Relaxed structures from a DFT study of interstitial O in a stack of orthorhombic Hf0.5Zr0.5O2 between TiN(111) electrodes

They can include metastable forms and reference structures, such as a clean host or a free molecule. Learned potentials proposed many of the starting structures, and made any amorphous part.

A periodic cell (Hf36N60O144Ti80Zr36), relaxed in HSE06:
356
Lattice="15.1531 0 0 0 10.5307 0 -2.4378 1.1262 24.9902" pbc="T T T"
Ti 8.937 0.126 0.012
Ti 11.998 0.08 0.01
Ti 5.852 0.193 0.011
Ti 1.291 2.796 0.024
Ti 4.264 2.848 0.043
Ti 10.308 2.765 0.047
Ti 5.868 5.497 0
Ti 1.292 8.063 0.025
Ti 4.273 8.096 0.041
Ti 10.437 8.118 0.043
Ti 2.915 0.221 0.071
Ti 2.919 5.471 0.056
N 10.422 6.33 1.012
N 10.449 1.039 1.08
N 1.333 1.061 1.101
N 4.37 1.111 1.12
N 7.39 1.101 1.067
N 13.442 1.087 1.071
N 2.805 3.715 1.116
N 5.856 3.736 1.077
N 8.888 3.72 1.089
N 11.894 3.665 1.065
N 14.929 3.716 1.063
N 1.33 6.331 1.099
N 13.431 6.339 1.069
N 4.36 6.37 1.126
N 7.39 6.35 1.088
N 11.93 8.93 1.118
N 2.817 8.987 1.127
N 5.858 8.992 1.097
N 8.907 8.954 1.099
N 14.955 8.989 1.093
Ti 10.397 4.615 2.206
Ti 5.851 7.219 2.245
Ti 8.89 7.237 2.243
Ti -0.209 1.925 2.252
Ti 5.827 1.945 2.262
Ti 2.838 1.978 2.302
Ti 8.876 1.977 2.274
Ti 11.957 1.979 2.25
Ti 7.416 4.537 2.273
Ti 1.32 4.588 2.255
Ti 4.346 4.638 2.296
Ti 13.443 4.565 2.251
Ti -0.216 7.193 2.277
Ti 2.84 7.237 2.303
Ti 11.933 7.23 2.275
Ti 7.42 9.815 2.273
Ti 13.442 9.819 2.264
Ti 1.297 9.861 2.262
Ti 4.383 9.9 2.297
Ti 10.394 9.88 2.288
N -0.192 0.205 3.499
N 2.841 0.196 3.53
N 5.866 0.218 3.521
N 8.895 0.201 3.518
N 11.934 0.191 3.5
N 1.317 2.841 3.511
N 4.331 2.826 3.535
N 7.362 2.829 3.493
N 10.406 2.817 3.488
N 13.442 2.84 3.486
N -0.202 5.469 3.49
N 2.835 5.465 3.532
N 5.859 5.473 3.508
N 8.9 5.457 3.481
N 11.923 5.459 3.473
N 1.31 8.097 3.508
N 4.355 8.092 3.527
N 7.386 8.101 3.506
N 10.416 8.094 3.51
N 13.428 8.101 3.522
Ti 1.344 1.1 4.748
Ti 7.38 1.06 4.689
Ti 13.417 1.08 4.707
Ti -0.192 3.693 4.7
Ti 8.899 3.696 4.735
Ti 11.903 3.729 4.684
Ti 1.318 6.313 4.728
Ti 7.366 6.326 4.699
Ti 10.382 6.309 4.74
Ti -0.214 8.963 4.731
Ti 8.938 8.952 4.748
Ti 4.326 1.086 4.819
Ti 10.431 1.072 4.762
Ti 5.825 3.668 4.76
Ti 2.852 3.754 4.767
Ti 4.35 6.34 4.795
Ti 13.452 6.34 4.762
Ti 5.878 8.95 4.774
Ti 2.85 8.998 4.773
Ti 11.925 8.981 4.771
N 5.88 1.944 5.935
N -0.223 1.995 5.875
N 8.876 1.952 5.923
N 11.951 1.959 5.879
N 10.419 4.524 5.898
N 1.313 4.582 5.919
N 7.383 4.598 5.867
N 13.402 4.586 5.872
N 2.843 7.196 5.895
N 5.864 7.213 5.925
N 8.884 7.208 5.892
N -0.233 7.272 5.904
N 1.328 9.829 5.885
N 4.353 9.826 5.94
N 7.418 9.895 5.95
N 10.42 9.867 5.883
N 13.443 9.877 5.95
N 2.828 1.912 5.981
N 4.355 4.552 5.969
N 11.933 7.234 5.955
Ti -0.132 10.789 6.889
Ti 10.479 2.83 6.996
Ti 7.326 2.89 7.003
Ti 13.483 2.894 6.989
Ti 5.936 5.427 6.997
Ti -0.273 5.511 6.979
Ti 8.922 5.466 6.956
Ti 11.877 5.465 6.997
Ti 1.349 8.019 6.973
Ti 7.368 8.075 6.989
Ti 10.405 8.117 7.029
Ti 5.792 10.735 7.027
Ti 8.92 10.803 7.021
Ti 1.267 2.818 7.05
Ti 4.357 2.773 7.133
Ti 2.838 5.462 7.078
Ti 4.375 8.098 7.134
Ti 11.942 10.77 7.06
Ti 13.503 8.157 7.179
Ti 2.819 10.498 7.215
O -0.347 3.673 8.227
O 5.946 3.709 8.236
O 13.381 6.17 8.177
O 7.41 6.303 8.165
O 6.011 9.021 8.192
O 1.241 1.06 8.266
O 10.395 6.031 8.317
O 1.194 6.418 8.271
O 8.86 3.544 8.377
O 4.314 0.931 8.474
O 8.99 8.389 8.558
O 8.941 0.464 8.954
O 14.202 8.427 9.111
Zr 0.985 4.698 9.441
Zr 10.483 9.768 9.436
Zr 2.58 7.614 9.509
Zr 0.44 9.93 9.492
Zr 2.643 2.157 9.55
Zr 10.277 4.425 9.636
Zr 12.789 1.658 9.793
Zr 7.864 1.883 9.812
Zr 4.822 4.452 9.824
Zr 4.794 9.694 9.776
Zr 7.834 7.28 9.902
Zr 13.007 7.119 9.959
O 6.477 0.638 10.691
O 11.522 3.141 10.702
O 6.471 5.895 10.742
O 6.447 3.238 10.836
O 11.559 5.743 10.847
O 11.528 8.425 10.758
O 6.422 8.518 10.812
O 11.43 0.534 10.876
O 1.499 0.681 10.933
O 1.27 3.242 10.927
O 1.147 8.522 10.93
O -0.919 5.605 11.027
O 9.003 5.837 10.953
O 1.699 5.983 10.983
O 14.075 10.809 10.999
O 3.878 2.909 11.148
O 9.029 3.225 11.066
O 13.854 2.816 11.33
O 3.794 8.201 11.261
O 8.938 8.386 11.365
O 8.886 0.697 11.497
O 4.17 10.76 11.534
O 4.267 5.406 11.655
O 13.743 7.997 11.755
Hf 12.815 4.418 11.993
Hf 7.58 4.522 12.007
Hf 0.28 1.837 12.142
Hf 5.348 1.816 12.076
Hf 2.576 4.44 12.138
Hf 5.302 7.1 12.083
Hf 10.414 7.093 12.076
Hf 2.509 9.723 12.08
Hf 12.69 9.705 12.114
Hf 7.591 9.796 12.09
Hf 10.373 1.874 12.152
Hf 0.335 7.02 12.175
O 11.704 0.64 13.346
O 6.329 3.314 13.331
O 11.473 3.306 13.304
O 6.71 5.937 13.321
O 11.749 5.912 13.325
O 11.305 8.55 13.333
O 6.284 8.561 13.347
O 6.678 0.676 13.355
O 1.248 3.193 13.441
O 1.24 8.459 13.44
O 1.587 11.105 13.437
O 1.6 5.803 13.463
O 8.759 3.97 13.712
O 9.337 6.605 13.791
O -0.796 1.316 13.867
O 4.331 1.385 13.935
O 3.622 3.938 13.935
O -0.766 6.488 13.949
O 3.595 9.24 13.924
O 8.639 9.305 13.914
O 9.424 1.426 14.011
O 4.334 6.66 13.964
O 13.682 9.298 13.972
Zr 7.67 2.25 14.639
Zr 12.733 2.202 14.636
Zr 5.287 4.867 14.602
Zr 10.387 4.856 14.597
Zr 7.668 7.51 14.619
Zr 12.744 7.48 14.599
Zr 5.258 10.117 14.625
Zr 2.646 2.184 14.705
Zr 0.227 4.774 14.705
Zr 2.635 7.471 14.707
Zr 0.249 10.09 14.714
Zr 10.336 10.12 14.661
O 11.719 0.84 15.924
O 6.689 0.856 15.916
O 6.325 3.503 15.885
O 11.342 3.469 15.891
O 6.687 6.119 15.896
O 11.72 6.117 15.88
O 11.35 8.731 15.905
O 6.302 8.751 15.907
O 1.605 0.845 15.978
O 1.273 3.47 15.992
O 1.623 6.122 15.99
O 1.254 8.749 15.986
O -1.381 2.802 16.375
O 8.688 2.82 16.411
O 4.296 5.415 16.415
O 9.337 5.431 16.365
O -1.409 8.041 16.416
O 8.691 8.063 16.402
O 4.281 10.688 16.42
O 3.65 2.791 16.461
O -0.762 5.406 16.459
O 3.642 8.069 16.459
O -0.775 10.705 16.462
O 9.342 10.682 16.465
Hf 12.706 4.521 17.137
Hf 5.318 7.157 17.144
Hf 10.36 7.153 17.149
Hf 0.259 1.892 17.227
Hf 5.323 1.892 17.155
Hf 10.346 1.886 17.166
Hf 2.633 4.529 17.209
Hf 7.676 4.534 17.165
Hf 0.25 7.145 17.217
Hf 2.626 9.788 17.219
Hf 7.657 9.785 17.174
Hf 12.709 9.779 17.157
O 6.335 3.242 18.43
O 11.69 5.882 18.424
O 11.696 11.149 18.45
O 1.28 3.206 18.534
O 11.354 3.26 18.459
O 1.578 5.832 18.507
O 6.657 5.882 18.464
O 1.278 8.47 18.524
O 6.32 8.505 18.462
O 11.352 8.516 18.465
O 1.581 11.105 18.501
O 6.658 11.143 18.49
O 4.281 1.348 18.876
O 9.324 1.368 18.936
O -1.416 3.975 18.882
O 3.652 3.969 18.945
O 8.682 3.985 18.949
O 4.269 6.618 18.859
O 9.313 6.604 18.898
O -1.416 9.247 18.9
O 8.678 9.248 18.936
O -0.783 1.349 18.973
O -0.787 6.609 18.971
O 3.647 9.246 18.957
Zr 7.661 2.219 19.739
Zr 12.721 2.24 19.708
Zr 0.204 4.822 19.749
Zr 5.288 4.862 19.695
Zr 10.34 4.869 19.703
Zr 2.665 7.446 19.745
Zr 7.671 7.471 19.715
Zr 12.719 7.507 19.715
Zr 5.278 10.138 19.735
Zr 10.336 10.13 19.709
Zr 2.67 2.183 19.752
Zr 0.211 10.089 19.753
O 6.269 3.528 20.999
O 11.723 6.157 21.01
O 11.753 11.434 21.027
O 1.552 11.453 21.047
O 11.279 3.525 21.107
O 1.261 3.555 21.126
O 6.647 6.134 21.118
O 1.552 6.186 21.051
O 1.259 8.819 21.123
O 6.269 8.778 21.085
O 11.299 8.795 21.108
O 6.639 11.419 21.135
O 4.119 5.647 21.251
O 4.121 10.928 21.28
O -1.377 2.974 21.364
O 3.687 2.96 21.421
O -0.861 5.523 21.438
O 9.275 5.56 21.411
O -1.377 8.234 21.369
O 3.681 8.219 21.415
O 8.738 8.172 21.358
O -0.85 10.781 21.446
O 9.318 10.84 21.395
O 8.688 2.887 21.467
Hf 0.121 1.934 22.158
Hf 10.321 1.948 22.214
Hf 2.677 4.624 22.171
Hf 7.725 4.554 22.203
Hf 0.121 7.199 22.161
Hf 5.221 7.228 22.236
Hf 10.284 7.196 22.221
Hf 7.751 9.791 22.161
Hf 2.68 9.883 22.175
Hf 5.239 2.026 22.279
Hf 12.676 4.654 22.286
Hf 12.678 9.914 22.284
O 6.499 3.088 23.625
O 11.151 5.694 23.587
O 11.114 10.955 23.59
O 12.409 3.109 23.681
O 1.863 5.742 23.714
O 4.935 5.757 23.698
O 12.441 8.375 23.69
O 1.859 11.013 23.714
O 5.015 11.082 23.722
O 0.432 3.088 23.794
O 0.444 8.361 23.796
O 7.968 11.007 23.793
Ti 12.528 1.397 24.935
Ti 10.965 4.001 24.928
Ti 4.961 4.071 24.913
Ti 12.544 6.665 24.927
Ti 4.908 9.345 24.932
Ti 9.542 6.514 24.97
Ti 6.398 6.59 24.971
Ti 11.049 9.258 24.964
